Relaxed structures: P2/c ZnWO4(010) on P2/c MgWO4(010)

1 cell of ZnWO4(010) on 1 of MgWO4(010), with [100] along [100]; the film is strained by +0.0% and −0.1% in the plane and +0.2% along its normal. The learned potential PET-MAD placed the film on the substrate, for up to three pairs of terminations. DFT then relaxed up to 6 Å on each side of the interface, with the rest of the substrate held and the rest of the film rigid, and the same atoms of each slab alone.

The interface (8 Mg, 64 O, 16 W and 8 Zn atoms), relaxed in r2SCAN+rVV10:
96
Lattice="4.658 0 0 0.0375 4.9075 0 0 0 57.6" pbc="T T F"
O 3.467 2.796 6.776
O 1.235 4.578 6.772
Mg 4.661 1.234 7.321
W 2.349 3.686 7.835
O 3.353 0.274 8.355
O 1.312 2.193 8.357
O 3.372 2.739 9.539
O 1.337 4.63 9.535
W 2.339 1.23 10.006
Mg 0.028 3.682 10.798
O 3.526 0.475 11.108
O 1.146 1.978 11.107
O 3.554 2.936 12.467
O 1.161 4.426 12.467
Mg 0.009 1.227 12.744
W 2.357 3.681 13.576
O 3.345 0.318 14.003
O 1.331 2.136 14.003
O 3.364 2.771 15.214
O 1.35 4.59 15.214
W 2.338 1.227 15.642
Mg 0.028 3.681 16.473
O 3.535 0.482 16.751
O 1.142 1.972 16.751
O 3.554 2.936 18.118
O 1.161 4.426 18.118
Mg 0.009 1.227 18.395
W 2.357 3.681 19.227
O 3.345 0.318 19.654
O 1.331 2.136 19.654
O 3.364 2.771 20.865
O 1.35 4.59 20.865
W 2.338 1.227 21.293
Mg 0.028 3.681 22.125
O 3.535 0.482 22.402
O 1.142 1.972 22.402
O 3.552 2.938 23.783
O 1.167 4.423 23.782
Mg 0.012 1.228 24.061
W 2.358 3.679 24.891
O 3.35 0.312 25.32
O 1.338 2.139 25.322
O 3.375 2.763 26.535
O 1.36 4.589 26.537
W 2.353 1.222 26.965
Mg 0.041 3.674 27.793
O 3.538 0.469 28.073
O 1.164 1.973 28.073
O 3.567 2.937 29.459
O 1.179 4.413 29.459
Zn 0.027 1.222 29.772
W 2.373 3.675 30.567
O 3.362 0.31 31.006
O 1.351 2.133 31.008
O 3.385 2.761 32.211
O 1.37 4.587 32.211
W 2.361 1.22 32.653
Zn 0.05 3.673 33.439
O 3.549 0.467 33.759
O 1.171 1.972 33.758
O 3.57 2.92 35.15
O 1.193 4.424 35.15
Zn 0.034 1.218 35.468
W 2.381 3.672 36.262
O 3.369 0.309 36.703
O 1.356 2.128 36.703
O 3.388 2.762 37.904
O 1.375 4.582 37.904
W 2.362 1.218 38.345
Zn 0.052 3.672 39.14
O 3.551 0.467 39.457
O 1.174 1.97 39.458
O 3.57 2.92 40.851
O 1.193 4.424 40.851
Zn 0.034 1.218 41.168
W 2.381 3.672 41.963
O 3.369 0.309 42.404
O 1.356 2.128 42.404
O 3.388 2.762 43.605
O 1.375 4.582 43.605
W 2.362 1.218 44.046
Zn 0.052 3.672 44.841
O 3.551 0.467 45.158
O 1.174 1.97 45.158
O 3.57 2.92 46.535
O 1.187 4.424 46.536
Zn 0.032 1.22 46.887
W 2.381 3.674 47.633
O 3.368 0.288 48.103
O 1.352 2.153 48.105
O 3.402 2.721 49.281
O 1.353 4.631 49.282
W 2.356 1.223 49.809
Zn 0.046 3.68 50.321
O 3.482 0.322 50.855
O 1.231 2.125 50.854

The strained slab of P2/c ZnWO4(010) alone (32 O, 8 W and 8 Zn atoms), relaxed in r2SCAN+rVV10:
48
Lattice="4.658 0 0 0.0375 4.9075 0 0 0 34.56" pbc="T T F"
O 3.518 2.782 6.572
O 1.267 4.564 6.572
Zn 0.045 1.219 7.104
W 2.392 3.673 7.626
O 3.399 0.267 8.149
O 1.349 2.171 8.149
O 3.4 2.743 9.323
O 1.385 4.601 9.323
W 2.374 1.219 9.792
Zn 0.064 3.672 10.548
O 3.561 0.464 10.894
O 1.187 1.972 10.894
O 3.583 2.919 12.276
O 1.205 4.423 12.276
Zn 0.046 1.217 12.594
W 2.394 3.671 13.388
O 3.382 0.307 13.829
O 1.369 2.127 13.829
O 3.401 2.761 15.03
O 1.387 4.581 15.03
W 2.375 1.217 15.471
Zn 0.065 3.671 16.266
O 3.564 0.465 16.584
O 1.187 1.969 16.584
O 3.583 2.919 17.977
O 1.205 4.423 17.977
Zn 0.046 1.217 18.294
W 2.394 3.671 19.089
O 3.382 0.307 19.53
O 1.369 2.127 19.53
O 3.401 2.761 20.731
O 1.387 4.581 20.731
W 2.375 1.217 21.172
Zn 0.065 3.671 21.967
O 3.564 0.465 22.285
O 1.187 1.969 22.285
O 3.583 2.919 23.661
O 1.2 4.423 23.662
Zn 0.045 1.218 24.013
W 2.393 3.673 24.759
O 3.381 0.287 25.229
O 1.365 2.152 25.231
O 3.415 2.72 26.407
O 1.366 4.63 26.408
W 2.369 1.222 26.935
Zn 0.059 3.679 27.447
O 3.495 0.321 27.981
O 1.244 2.123 27.981
